Relaxed structures from a DFT study of Ag substituting for Si at the (110) twin boundary in MnP-type NiSi

They can include metastable forms and reference structures, such as a clean host or a free molecule. Learned potentials proposed many of the starting structures, and made any amorphous part.

A slab (1 Ag, 72 Ni and 71 Si atoms), relaxed in r2SCAN with the first 24 atoms held:
144
Lattice="5.5689 6.1081 0 -5.5689 6.1081 0 0 0 37.12" pbc="T T F"
Si -1.821 2.359 17.306
Si -1.821 8.467 17.306
Ni 0.339 1.717 17.931
Ni -2.386 4.613 17.909
Ni 3.183 4.613 17.909
Ni 0.339 7.825 17.931
Si 1.032 3.9 18.268
Si 1.032 10.008 18.268
Si -3.737 6.305 18.835
Si 1.832 6.305 18.835
Ni -0.304 5.476 19.248
Ni -3.089 8.527 19.225
Ni 2.48 8.527 19.225
Ni -0.304 11.584 19.248
Si -0.96 3.261 19.644
Si -0.96 9.369 19.644
Si -1.754 6.962 20.218
Si 3.815 6.962 20.218
Ni -2.452 4.786 20.535
Ni 3.117 4.786 20.535
Ni 0.395 1.574 20.56
Ni 0.395 7.682 20.56
Si -4.607 5.432 21.175
Si 0.962 5.431 21.175
Ag 0.961 6.204 6.517
Si -1.721 5.831 6.583
Ni 0 0.41 6.756
Si 3.419 5.692 6.934
Si 0.507 2.542 7.04
Ni -2.466 3.671 6.965
Ni -1.016 7.999 7.08
Si 1.044 8.842 7.082
Si -3.965 5.186 7.529
Ni 2.121 3.968 7.699
Ni -0.373 4.415 8.027
Ni -3.275 7.352 7.993
Ni -0.49 10.469 8.002
Ni 2.522 7.488 8.223
Si -0.808 6.554 8.73
Si 4.697 6.765 8.738
Si -1.796 3.026 9.022
Si -1.939 9.019 8.968
Ni 0.316 8.401 9.447
Ni 0.396 2.385 9.539
Ni -2.515 5.255 9.451
Ni 3.185 5.298 9.551
Si 1.007 4.627 9.845
Si 0.843 10.641 9.942
Si -3.686 6.996 10.358
Si 1.861 6.989 10.377
Ni 2.447 3.147 10.929
Ni -0.339 6.267 10.916
Ni 5.25 6.265 10.914
Ni 2.422 9.249 10.884
Si -0.947 2.404 11.401
Si -0.951 8.524 11.368
Si -1.885 4.853 11.746
Si 3.718 4.857 11.78
Ni 0.341 4.105 12.193
Ni -2.435 7.102 12.342
Ni 3.13 7.11 12.341
Ni 0.344 10.213 12.254
Si -4.613 6.376 12.787
Si 0.945 6.367 12.791
Si 1.845 2.708 13.171
Si 1.851 8.817 13.171
Ni -0.332 1.98 13.674
Ni -3.11 4.958 13.705
Ni 2.452 4.956 13.702
Ni -0.33 8.084 13.665
Si -0.912 4.234 14.127
Si -0.923 10.342 14.15
Si -1.83 6.656 14.606
Si 3.735 6.655 14.609
Ni -5.214 5.934 15.042
Ni 0.355 5.935 15.041
Ni -2.428 2.812 15.067
Ni -2.433 8.918 15.072
Si 0.943 2.054 15.61
Si 0.943 8.163 15.608
Si -3.673 4.53 15.968
Si 1.893 4.532 15.966
Ni -0.318 3.788 16.373
Ni -0.318 9.897 16.379
Ni -3.122 6.759 16.518
Ni 2.446 6.761 16.522
Si -0.886 6.075 17
Si 4.684 6.075 17.003
Si 1.898 3.034 21.467
Si 1.898 9.142 21.467
Ni -0.342 3.723 21.957
Ni -0.342 9.832 21.956
Ni -3.105 6.86 22.112
Ni 2.464 6.86 22.113
Si -0.891 1.494 22.507
Si -0.891 7.603 22.507
Si -1.838 5.128 22.864
Si 3.731 5.129 22.864
Ni -2.435 2.901 23.431
Ni -5.215 5.882 23.408
Ni 0.353 5.882 23.407
Ni -2.435 9.009 23.43
Si 0.954 3.627 23.864
Si 0.954 9.735 23.864
Si -3.718 7.315 24.341
Si 1.851 7.315 24.341
Ni -0.333 1.935 24.758
Ni -3.113 5.061 24.791
Ni 2.456 5.061 24.791
Ni -0.333 8.043 24.758
Si -0.926 5.798 25.323
Si 4.643 5.798 25.324
Si -1.86 3.339 25.685
Si -1.86 9.447 25.684
Ni 0.35 4.075 26.117
Ni 0.35 10.184 26.116
Ni -2.436 7.198 26.231
Ni 3.133 7.198 26.232
Si 0.909 1.816 26.721
Si 0.909 7.924 26.721
Si -3.727 5.486 27.081
Si 1.842 5.486 27.081
Ni 2.44 3.238 27.599
Ni -0.316 6.19 27.611
Ni 5.253 6.191 27.612
Ni 2.439 9.346 27.6
Si -0.971 3.975 27.994
Si -0.971 10.083 27.993
Si -1.795 7.627 28.52
Si 3.775 7.628 28.521
Ni 0.312 2.349 28.91
Ni -2.43 5.445 28.912
Ni 3.139 5.446 28.91
Ni 0.311 8.457 28.91
Si -4.501 6.296 29.512
Si 1.067 6.296 29.511
Si 1.751 3.905 29.874
Si 1.749 10.013 29.875
Ni -0.296 4.685 30.008
Ni -0.298 10.794 30.007
Ni -3.199 7.905 30.16
Ni 2.37 7.905 30.159
Si -1.513 3.048 30.623
Si -1.51 9.153 30.622

A slab (72 Ni and 72 Si atoms), relaxed in r2SCAN with the first 24 atoms held:
144
Lattice="5.5689 6.1081 0 -5.5689 6.1081 0 0 0 37.12" pbc="T T F"
Si -1.821 2.359 17.306
Si -1.821 8.467 17.306
Ni 0.339 1.717 17.931
Ni -2.386 4.613 17.909
Ni 3.183 4.613 17.909
Ni 0.339 7.825 17.931
Si 1.032 3.9 18.268
Si 1.032 10.008 18.268
Si -3.737 6.305 18.835
Si 1.832 6.305 18.835
Ni -0.304 5.476 19.248
Ni -3.089 8.527 19.225
Ni 2.48 8.527 19.225
Ni -0.304 11.584 19.248
Si -0.96 3.261 19.644
Si -0.96 9.369 19.644
Si -1.754 6.962 20.218
Si 3.815 6.962 20.218
Ni -2.452 4.786 20.535
Ni 3.117 4.786 20.535
Ni 0.395 1.574 20.56
Ni 0.395 7.682 20.56
Si -4.607 5.432 21.175
Si 0.962 5.431 21.175
Si -1.758 5.816 6.498
Ni -0.026 0.418 6.756
Si 3.386 5.732 6.901
Ni -0.882 7.872 6.947
Si 0.412 2.557 7.047
Ni -2.413 3.696 6.984
Si 0.946 6.262 7.122
Si 1.098 8.868 7.064
Si -3.973 5.201 7.516
Ni 2.034 4.032 7.657
Ni -3.245 7.37 7.939
Ni -0.347 4.552 8.031
Ni -0.479 10.443 7.967
Ni 2.501 7.515 8.27
Si 4.677 6.8 8.739
Si -1.019 6.644 8.782
Si -1.974 9.049 8.899
Si -1.736 3.047 9.036
Ni 0.291 8.385 9.428
Ni 0.445 2.406 9.506
Ni -2.553 5.22 9.457
Ni 3.193 5.285 9.522
Si 1.013 4.624 9.903
Si 0.822 10.62 9.927
Si -3.698 6.984 10.355
Si 1.854 6.976 10.394
Ni 2.458 3.135 10.924
Ni -0.342 6.25 10.916
Ni 5.247 6.25 10.902
Ni 2.427 9.233 10.869
Si -0.918 2.395 11.394
Si -0.953 8.511 11.358
Si -1.888 4.835 11.755
Si 3.713 4.853 11.771
Ni 0.346 4.104 12.223
Ni 0.338 10.203 12.241
Ni -2.439 7.094 12.331
Ni 3.136 7.112 12.341
Si -4.621 6.369 12.782
Si 0.948 6.37 12.793
Si 1.853 2.703 13.176
Si 1.856 8.821 13.162
Ni -0.326 1.982 13.676
Ni -3.115 4.956 13.706
Ni 2.456 4.956 13.7
Ni -0.329 8.085 13.66
Si -0.92 4.235 14.139
Si -0.918 10.342 14.148
Si -1.831 6.658 14.6
Si 3.739 6.654 14.609
Ni -5.212 5.935 15.043
Ni 0.354 5.934 15.04
Ni -2.431 2.808 15.066
Ni -2.428 8.92 15.073
Si 0.948 2.055 15.612
Si 0.941 8.162 15.608
Si -3.674 4.528 15.969
Si 1.894 4.533 15.967
Ni -0.318 3.788 16.375
Ni -0.317 9.897 16.379
Ni -3.12 6.757 16.516
Ni 2.447 6.761 16.52
Si -0.886 6.075 16.999
Si 4.684 6.075 17.003
Si 1.897 3.034 21.467
Si 1.897 9.142 21.468
Ni -0.342 3.723 21.956
Ni -0.342 9.832 21.955
Ni -3.105 6.86 22.112
Ni 2.464 6.86 22.112
Si -0.892 1.494 22.507
Si -0.891 7.603 22.507
Si -1.838 5.129 22.864
Si 3.731 5.129 22.864
Ni -2.436 2.901 23.431
Ni -5.216 5.882 23.408
Ni 0.353 5.883 23.407
Ni -2.435 9.009 23.43
Si 0.953 3.628 23.864
Si 0.954 9.736 23.864
Si -3.719 7.315 24.34
Si 1.851 7.315 24.341
Ni -0.333 1.936 24.758
Ni -3.113 5.062 24.791
Ni 2.456 5.062 24.791
Ni -0.333 8.043 24.758
Si -0.927 5.798 25.322
Si 4.642 5.799 25.324
Si -1.861 3.339 25.685
Si -1.86 9.448 25.684
Ni 0.35 4.076 26.116
Ni 0.35 10.185 26.116
Ni -2.436 7.199 26.23
Ni 3.133 7.199 26.232
Si 0.909 1.816 26.721
Si 0.908 7.924 26.721
Si -3.726 5.487 27.081
Si 1.841 5.486 27.08
Ni 2.44 3.238 27.599
Ni -0.317 6.19 27.61
Ni 5.254 6.191 27.612
Ni 2.439 9.346 27.6
Si -0.971 3.974 27.993
Si -0.971 10.084 27.993
Si -1.796 7.626 28.52
Si 3.774 7.629 28.521
Ni 0.312 2.348 28.909
Ni -2.43 5.443 28.913
Ni 3.139 5.447 28.909
Ni 0.31 8.457 28.911
Si -4.501 6.296 29.513
Si 1.066 6.295 29.51
Si 1.751 3.905 29.873
Si 1.748 10.012 29.876
Ni -0.296 4.684 30.007
Ni -0.298 10.796 30.007
Ni -3.198 7.906 30.16
Ni 2.369 7.904 30.159
Si -1.514 3.047 30.623
Si -1.509 9.153 30.621

A slab (1 Ag, 72 Ni and 71 Si atoms), relaxed in r2SCAN with the first 24 atoms held:
144
Lattice="5.5689 6.1081 0 -5.5689 6.1081 0 0 0 37.12" pbc="T T F"
Si -1.821 2.359 17.306
Si -1.821 8.467 17.306
Ni 0.339 1.717 17.931
Ni -2.386 4.613 17.909
Ni 3.183 4.613 17.909
Ni 0.339 7.825 17.931
Si 1.032 3.9 18.268
Si 1.032 10.008 18.268
Si -3.737 6.305 18.835
Si 1.832 6.305 18.835
Ni -0.304 5.476 19.248
Ni -3.089 8.527 19.225
Ni 2.48 8.527 19.225
Ni -0.304 11.584 19.248
Si -0.96 3.261 19.644
Si -0.96 9.369 19.644
Si -1.754 6.962 20.218
Si 3.815 6.962 20.218
Ni -2.452 4.786 20.535
Ni 3.117 4.786 20.535
Ni 0.395 1.574 20.56
Ni 0.395 7.682 20.56
Si -4.607 5.432 21.175
Si 0.962 5.431 21.175
Si -1.678 5.714 6.491
Si 3.891 5.714 6.491
Ni 0.267 0.664 6.888
Ni -2.466 3.626 6.942
Ni 3.103 3.626 6.942
Ni 0.267 6.772 6.888
Si 0.972 2.782 7.088
Si 0.972 8.89 7.088
Si -3.855 5.217 7.542
Si 1.714 5.217 7.542
Ni -3.097 7.354 8.02
Ni 2.472 7.354 8.02
Ni -0.347 4.447 8.07
Ni -0.347 10.555 8.071
Si -0.966 6.738 8.691
Si 4.603 6.738 8.691
Si -1.859 2.967 8.978
Si -1.859 9.075 8.977
Ni 0.361 2.299 9.463
Ni -2.452 5.242 9.475
Ni 3.117 5.242 9.475
Ni 0.361 8.407 9.463
Si 0.935 4.534 9.973
Si 0.935 10.642 9.973
Si -3.681 6.991 10.335
Si 1.889 6.992 10.335
Ni 2.45 3.128 10.917
Ni -0.332 6.24 10.873
Ni 5.237 6.239 10.872
Ni 2.45 9.236 10.918
Si -0.926 2.393 11.378
Si -0.926 8.501 11.378
Si -1.857 4.842 11.762
Si 3.712 4.842 11.763
Ni 0.348 4.102 12.25
Ni -2.438 7.093 12.316
Ni 3.131 7.093 12.316
Ni 0.348 10.21 12.251
Si -4.627 6.368 12.77
Si 0.943 6.368 12.77
Si 1.857 2.696 13.176
Si 1.857 8.804 13.176
Ni -0.329 1.973 13.664
Ni -3.115 4.957 13.697
Ni 2.454 4.957 13.698
Ni -0.328 8.081 13.664
Si -0.923 4.231 14.15
Si -0.923 10.339 14.151
Si -1.835 6.656 14.596
Si 3.734 6.656 14.596
Ni -5.215 5.935 15.036
Ni 0.354 5.936 15.037
Ni -2.43 2.81 15.075
Ni -2.43 8.918 15.074
Si 0.942 2.055 15.608
Si 0.942 8.163 15.607
Si -3.677 4.532 15.965
Si 1.892 4.532 15.965
Ni -0.319 3.79 16.379
Ni -0.318 9.898 16.38
Ni -3.121 6.759 16.513
Ni 2.448 6.758 16.514
Si -0.886 6.076 17
Si 4.684 6.076 16.999
Si 1.898 3.034 21.474
Si 1.895 9.145 21.476
Ni -0.339 3.721 21.958
Ni -0.34 9.831 21.969
Ni -3.106 6.862 22.107
Ni 2.461 6.867 22.105
Si -0.898 1.496 22.506
Si -0.893 7.612 22.515
Si -1.84 5.126 22.851
Si 3.725 5.13 22.866
Ni -2.437 2.906 23.439
Ni -5.218 5.879 23.402
Ni 0.355 5.892 23.389
Ni -2.433 9.011 23.443
Si 0.961 3.636 23.867
Si 0.943 9.734 23.891
Si -3.726 7.315 24.327
Si 1.836 7.325 24.331
Ni -0.329 1.943 24.75
Ni -3.115 5.06 24.782
Ni 2.458 5.066 24.804
Ni -0.339 8.054 24.792
Si -0.936 5.787 25.267
Si 4.647 5.793 25.316
Si -1.835 3.362 25.705
Si -1.882 9.458 25.725
Ni 0.365 4.078 26.116
Ni -2.441 7.211 26.208
Ni 3.144 7.208 26.183
Ni 0.33 10.194 26.176
Si 0.928 1.805 26.695
Si 0.94 7.946 26.76
Si -3.676 5.478 27.081
Si 1.859 5.497 27.115
Ni -0.329 6.202 27.422
Ni 5.245 6.168 27.605
Ni 2.459 9.381 27.593
Ni 2.428 3.225 27.661
Si -0.845 3.998 28.071
Si -1.007 10.107 28.077
Si 3.663 7.644 28.377
Si -1.689 7.613 28.495
Ni 0.321 2.15 28.88
Ni -2.324 5.453 28.923
Ni 0.363 8.554 28.97
Ni 3.041 5.366 29.056
Si -4.399 6.189 29.476
Si 1.554 3.77 29.89
Ag 0.332 5.946 29.958
Si 1.924 9.926 30.014
Ni -1.48 3.215 30.077
Ni 2.351 7.636 30.142
Ni -3.144 7.862 30.124
Ni -0.276 10.819 30.145
Si 4.449 6.822 30.537
Si -1.402 9.038 30.592

A slab (72 Ni and 72 Si atoms), relaxed in r2SCAN with the first 24 atoms held:
144
Lattice="5.5689 6.1081 0 -5.5689 6.1081 0 0 0 37.12" pbc="T T F"
Si -1.821 2.359 17.306
Si -1.821 8.467 17.306
Ni 0.339 1.717 17.931
Ni -2.386 4.613 17.909
Ni 3.183 4.613 17.909
Ni 0.339 7.825 17.931
Si 1.032 3.9 18.268
Si 1.032 10.008 18.268
Si -3.737 6.305 18.835
Si 1.832 6.305 18.835
Ni -0.304 5.476 19.248
Ni -3.089 8.527 19.225
Ni 2.48 8.527 19.225
Ni -0.304 11.584 19.248
Si -0.96 3.261 19.644
Si -0.96 9.369 19.644
Si -1.754 6.962 20.218
Si 3.815 6.962 20.218
Ni -2.452 4.786 20.535
Ni 3.117 4.786 20.535
Ni 0.395 1.574 20.56
Ni 0.395 7.682 20.56
Si -4.607 5.432 21.175
Si 0.962 5.431 21.175
Si -1.678 5.715 6.491
Si 3.891 5.716 6.492
Ni 0.267 0.666 6.889
Ni -2.466 3.628 6.943
Ni 3.103 3.627 6.943
Ni 0.268 6.774 6.889
Si 0.973 2.783 7.089
Si 0.972 8.891 7.089
Si -3.854 5.219 7.542
Si 1.714 5.218 7.543
Ni -3.097 7.356 8.02
Ni 2.472 7.356 8.02
Ni -0.347 4.448 8.071
Ni -0.347 10.556 8.071
Si -0.966 6.74 8.692
Si 4.603 6.739 8.692
Si -1.859 2.968 8.978
Si -1.859 9.077 8.978
Ni 0.361 2.3 9.463
Ni -2.452 5.244 9.476
Ni 3.117 5.244 9.476
Ni 0.361 8.408 9.464
Si 0.935 4.535 9.973
Si 0.935 10.644 9.973
Si -3.68 6.993 10.336
Si 1.889 6.993 10.336
Ni 2.45 3.129 10.918
Ni -0.332 6.241 10.873
Ni 5.237 6.241 10.873
Ni 2.45 9.237 10.918
Si -0.926 2.394 11.379
Si -0.926 8.502 11.379
Si -1.857 4.844 11.763
Si 3.712 4.843 11.763
Ni 0.348 4.104 12.251
Ni -2.438 7.094 12.316
Ni 3.131 7.094 12.316
Ni 0.348 10.212 12.251
Si -4.626 6.369 12.77
Si 0.942 6.369 12.77
Si 1.857 2.697 13.177
Si 1.857 8.805 13.176
Ni -0.328 1.974 13.664
Ni -3.115 4.958 13.697
Ni 2.454 4.958 13.698
Ni -0.329 8.082 13.665
Si -0.923 4.232 14.151
Si -0.923 10.34 14.151
Si -1.835 6.657 14.596
Si 3.734 6.657 14.597
Ni -5.215 5.936 15.037
Ni 0.354 5.937 15.037
Ni -2.43 2.811 15.074
Ni -2.43 8.919 15.075
Si 0.942 2.056 15.608
Si 0.943 8.164 15.608
Si -3.677 4.532 15.965
Si 1.891 4.532 15.966
Ni -0.319 3.791 16.38
Ni -0.318 9.899 16.38
Ni -3.122 6.759 16.513
Ni 2.447 6.759 16.514
Si -0.887 6.076 17
Si 4.683 6.076 16.999
Si 1.899 3.035 21.472
Si 1.897 9.145 21.472
Ni -0.34 3.722 21.957
Ni -0.343 9.834 21.96
Ni -3.106 6.862 22.112
Ni 2.459 6.866 22.105
Si -0.899 1.494 22.504
Si -0.895 7.611 22.512
Si -1.836 5.129 22.854
Si 3.724 5.133 22.865
Ni -2.436 2.906 23.441
Ni -5.215 5.882 23.403
Ni 0.351 5.887 23.398
Ni -2.436 9.016 23.445
Si 0.959 3.634 23.862
Si 0.948 9.738 23.872
Si -3.71 7.313 24.339
Si 1.825 7.327 24.323
Ni -0.326 1.94 24.744
Ni -3.103 5.062 24.781
Ni 2.453 5.065 24.803
Ni -0.347 8.056 24.775
Si -0.915 5.794 25.307
Si 4.639 5.799 25.308
Si -1.834 3.356 25.708
Si -1.882 9.451 25.721
Ni 0.369 4.082 26.119
Ni 0.336 10.197 26.131
Ni -2.417 7.192 26.241
Ni 3.12 7.203 26.175
Si 0.941 1.798 26.679
Si 0.901 7.959 26.747
Si -3.687 5.459 27.066
Si 1.861 5.494 27.122
Ni -0.313 6.217 27.591
Ni 5.259 6.153 27.59
Ni 2.439 9.356 27.599
Ni 2.425 3.236 27.66
Si -0.957 10.063 28.048
Si -0.872 3.994 28.058
Si 3.673 7.623 28.348
Si -1.792 7.626 28.552
Ni 0.289 2.151 28.84
Ni -2.371 5.426 28.906
Ni 3.099 5.367 29.044
Ni 0.323 8.465 29.022
Si -4.389 6.195 29.456
Si 0.924 6.162 29.536
Si 1.342 3.822 29.895
Si 1.891 9.896 30.048
Ni -1.472 3.209 30.086
Ni -0.266 10.831 30.112
Ni 2.393 7.644 30.152
Ni -3.259 7.94 30.163
Si 4.515 6.875 30.524
Si -1.66 9.285 30.572

A slab (1 Ag, 72 Ni and 71 Si atoms), relaxed in r2SCAN with the first 24 atoms held:
144
Lattice="5.5689 6.1081 0 -5.5689 6.1081 0 0 0 37.12" pbc="T T F"
Si -1.821 2.359 17.306
Si -1.821 8.467 17.306
Ni 0.339 1.717 17.931
Ni -2.386 4.613 17.909
Ni 3.183 4.613 17.909
Ni 0.339 7.825 17.931
Si 1.032 3.9 18.268
Si 1.032 10.008 18.268
Si -3.737 6.305 18.835
Si 1.832 6.305 18.835
Ni -0.304 5.476 19.248
Ni -3.089 8.527 19.225
Ni 2.48 8.527 19.225
Ni -0.304 11.584 19.248
Si -0.96 3.261 19.644
Si -0.96 9.369 19.644
Si -1.754 6.962 20.218
Si 3.815 6.962 20.218
Ni -2.452 4.786 20.535
Ni 3.117 4.786 20.535
Ni 0.395 1.574 20.56
Ni 0.395 7.682 20.56
Si -4.607 5.432 21.175
Si 0.962 5.431 21.175
Ag 3.647 6.085 6.088
Si -1.684 5.728 6.563
Ni 0.365 0.739 6.892
Ni 3.117 3.563 6.931
Ni 0.314 6.747 6.885
Ni -2.488 3.622 6.967
Si 1.013 2.82 7.109
Si 0.902 8.917 7.11
Si -3.873 5.226 7.552
Si 1.795 5.214 7.554
Ni -0.32 4.462 8.084
Ni -3.048 7.355 8.058
Ni 2.397 7.453 8.142
Ni -0.365 10.614 8.104
Si 4.561 6.743 8.567
Si -0.92 6.772 8.702
Si -1.826 2.99 8.993
Si -1.86 9.124 8.997
Ni 0.364 2.299 9.444
Ni -2.434 5.256 9.477
Ni 3.107 5.285 9.524
Ni 0.35 8.46 9.517
Si 0.94 4.546 9.979
Si 0.954 10.671 9.969
Si -3.678 7.005 10.332
Si 1.857 7.005 10.371
Ni 5.238 6.252 10.839
Ni 2.444 3.143 10.935
Ni -0.333 6.249 10.884
Ni 2.46 9.247 10.916
Si -0.911 2.391 11.37
Si -0.947 8.509 11.398
Si -1.852 4.846 11.761
Si 3.725 4.853 11.774
Ni 0.352 10.21 12.242
Ni 0.347 4.104 12.259
Ni -2.443 7.094 12.322
Ni 3.139 7.097 12.307
Si -4.637 6.364 12.756
Si 0.942 6.372 12.78
Si 1.854 2.696 13.181
Si 1.861 8.802 13.174
Ni -0.329 1.97 13.659
Ni -3.118 4.956 13.689
Ni 2.454 4.959 13.701
Ni -0.329 8.084 13.677
Si -0.923 10.342 14.146
Si -0.926 4.231 14.152
Si -1.84 6.654 14.598
Si 3.733 6.659 14.593
Ni -5.216 5.935 15.035
Ni 0.351 5.935 15.04
Ni -2.429 2.81 15.076
Ni -2.431 8.918 15.076
Si 0.94 2.055 15.605
Si 0.946 8.162 15.613
Si -3.676 4.534 15.963
Si 1.891 4.531 15.966
Ni -0.319 3.791 16.383
Ni -0.317 9.897 16.376
Ni -3.124 6.76 16.517
Ni 2.449 6.757 16.516
Si -0.888 6.077 17
Si 4.685 6.075 16.999
Si 1.898 3.034 21.467
Si 1.897 9.142 21.467
Ni -0.342 3.723 21.957
Ni -0.342 9.832 21.956
Ni -3.105 6.86 22.112
Ni 2.464 6.86 22.112
Si -0.892 1.495 22.506
Si -0.891 7.603 22.507
Si -1.838 5.129 22.864
Si 3.731 5.129 22.864
Ni -2.436 2.901 23.431
Ni -5.216 5.883 23.407
Ni 0.353 5.883 23.407
Ni -2.436 9.009 23.431
Si 0.954 3.628 23.864
Si 0.953 9.736 23.864
Si -3.719 7.315 24.341
Si 1.85 7.315 24.341
Ni -0.333 1.936 24.758
Ni -3.113 5.062 24.791
Ni 2.456 5.062 24.791
Ni -0.333 8.044 24.758
Si -0.926 5.799 25.324
Si 4.642 5.799 25.323
Si -1.86 3.339 25.685
Si -1.86 9.448 25.685
Ni 0.35 4.076 26.117
Ni 0.35 10.184 26.116
Ni -2.436 7.199 26.231
Ni 3.133 7.199 26.231
Si 0.908 1.816 26.721
Si 0.909 7.925 26.721
Si -3.727 5.487 27.081
Si 1.842 5.487 27.081
Ni 2.439 3.238 27.599
Ni -0.316 6.191 27.612
Ni 5.253 6.191 27.611
Ni 2.439 9.347 27.6
Si -0.971 3.976 27.994
Si -0.971 10.083 27.993
Si -1.795 7.628 28.52
Si 3.774 7.628 28.52
Ni 0.311 2.349 28.91
Ni -2.43 5.446 28.912
Ni 3.139 5.445 28.91
Ni 0.311 8.457 28.91
Si -4.502 6.296 29.512
Si 1.068 6.296 29.512
Si 1.75 3.905 29.875
Si 1.75 10.014 29.875
Ni -0.297 4.686 30.008
Ni -0.298 10.794 30.007
Ni -3.199 7.905 30.16
Ni 2.37 7.906 30.16
Si -1.51 3.046 30.622
Si -1.511 9.154 30.623

A slab (1 Ag, 72 Ni and 71 Si atoms), relaxed in r2SCAN with the first 24 atoms held:
144
Lattice="5.5689 6.1081 0 -5.5689 6.1081 0 0 0 37.12" pbc="T T F"
Si -1.821 2.359 17.306
Si -1.821 8.467 17.306
Ni 0.339 1.717 17.931
Ni -2.386 4.613 17.909
Ni 3.183 4.613 17.909
Ni 0.339 7.825 17.931
Si 1.032 3.9 18.268
Si 1.032 10.008 18.268
Si -3.737 6.305 18.835
Si 1.832 6.305 18.835
Ni -0.304 5.476 19.248
Ni -3.089 8.527 19.225
Ni 2.48 8.527 19.225
Ni -0.304 11.584 19.248
Si -0.96 3.261 19.644
Si -0.96 9.369 19.644
Si -1.754 6.962 20.218
Si 3.815 6.962 20.218
Ni -2.452 4.786 20.535
Ni 3.117 4.786 20.535
Ni 0.395 1.574 20.56
Ni 0.395 7.682 20.56
Si -4.607 5.432 21.175
Si 0.962 5.431 21.175
Si -1.704 5.748 6.587
Ni 0.35 0.82 6.947
Ni 0.294 6.775 6.895
Ni 3.196 3.625 6.984
Ni -2.52 3.662 6.981
Si 1.115 2.889 7.128
Si 0.866 8.953 7.132
Si -3.912 5.258 7.545
Si 1.863 5.301 7.503
Ni -0.294 4.472 8.045
Ni -3.039 7.366 8.061
Ni 2.375 7.481 8.156
Ni -0.365 10.648 8.191
Si 4.502 6.737 8.558
Si -0.907 6.775 8.721
Si -1.817 3.005 8.974
Si -1.854 9.125 9.036
Ni 0.359 2.302 9.418
Ni -2.431 5.262 9.465
Ni 3.094 5.285 9.528
Ni 0.346 8.47 9.55
Si 0.932 4.554 9.956
Si 0.981 10.676 9.995
Si -3.677 7.017 10.333
Si 1.852 7.005 10.382
Ni 5.236 6.25 10.814
Ni 2.433 3.154 10.944
Ni -0.336 6.256 10.896
Ni 2.472 9.246 10.916
Si -0.902 2.386 11.358
Si -0.957 8.513 11.419
Si -1.849 4.849 11.758
Si 3.725 4.86 11.775
Ni 0.346 4.106 12.245
Ni 0.354 10.211 12.247
Ni -2.451 7.096 12.329
Ni 3.142 7.101 12.307
Si -4.644 6.365 12.747
Si 0.943 6.374 12.787
Si 1.845 2.699 13.184
Si 1.863 8.802 13.177
Ni -0.331 1.973 13.659
Ni -3.118 4.956 13.685
Ni 2.453 4.959 13.703
Ni -0.33 8.085 13.683
Si -0.923 4.233 14.146
Si -0.925 10.341 14.149
Si -1.84 6.651 14.601
Si 3.733 6.661 14.591
Ni -5.217 5.936 15.031
Ni 0.351 5.936 15.045
Ni -2.428 2.814 15.078
Ni -2.433 8.917 15.077
Si 0.938 2.055 15.605
Si 0.947 8.164 15.615
Si -3.677 4.536 15.962
Si 1.89 4.53 15.967
Ni -0.319 3.792 16.381
Ni -0.318 9.899 16.376
Ni -3.126 6.76 16.517
Ni 2.45 6.756 16.514
Si -0.89 6.078 17.002
Si 4.686 6.075 16.997
Si 1.9 3.034 21.471
Si 1.893 9.145 21.46
Ni -0.337 3.723 21.961
Ni -0.346 9.835 21.952
Ni -3.104 6.86 22.118
Ni 2.462 6.861 22.106
Si -0.89 1.491 22.502
Si -0.892 7.605 22.51
Si -1.836 5.129 22.864
Si 3.727 5.131 22.867
Ni -2.434 2.902 23.415
Ni -5.212 5.886 23.409
Ni 0.348 5.879 23.414
Ni -2.433 9.014 23.437
Si 0.965 3.631 23.869
Si 0.951 9.736 23.855
Si 1.839 7.321 24.324
Si -3.703 7.314 24.357
Ni -0.321 1.938 24.745
Ni -3.111 5.06 24.787
Ni 2.456 5.068 24.802
Ni -0.344 8.048 24.759
Si 4.628 5.801 25.305
Si -0.919 5.815 25.351
Si -1.826 3.355 25.644
Si -1.868 9.45 25.71
Ni 0.372 4.104 26.13
Ni 0.33 10.192 26.103
Ni 3.128 7.215 26.195
Ni -2.433 7.199 26.272
Si 0.91 1.848 26.721
Si 0.915 7.927 26.697
Si -3.782 5.519 27.043
Si 1.889 5.5 27.136
Ni 2.429 9.393 27.507
Ni 2.454 3.254 27.638
Ni 5.218 6.223 27.586
Ni -0.277 6.211 27.652
Si -0.994 3.996 27.982
Si -0.925 10.098 28.043
Si 3.698 7.663 28.455
Si -1.732 7.696 28.554
Ni -2.448 5.541 28.808
Ni 0.247 2.331 28.894
Ni 0.401 8.452 28.892
Ni 3.165 5.409 29.027
Si -4.548 6.251 29.525
Si 1.046 6.285 29.607
Si 1.97 9.99 29.834
Si 1.622 3.892 29.876
Ni -0.413 4.699 30.01
Ni -3.238 7.914 30.114
Ni -0.135 10.593 30.1
Ni 2.419 7.853 30.222
Si -1.685 9.298 30.73
Si -1.395 2.935 30.801
Ag 4.487 6.572 31.221
